Relaxed crystal structures

Ba3Cr2O8 (R-3m), relaxed in PBE:
{"group": "R-3m", "cell": {"a": 5.803, "c": 21.49}, "sites": [["Ba", "3a", 0, 0, 0], ["Ba", "6c", 0, 0, 0.2066], ["Cr", "6c", 0, 0, 0.4069], ["O", "6c", 0, 0, 0.3282], ["O", "18h", 0.1605, 0.8395, 0.5659]]}
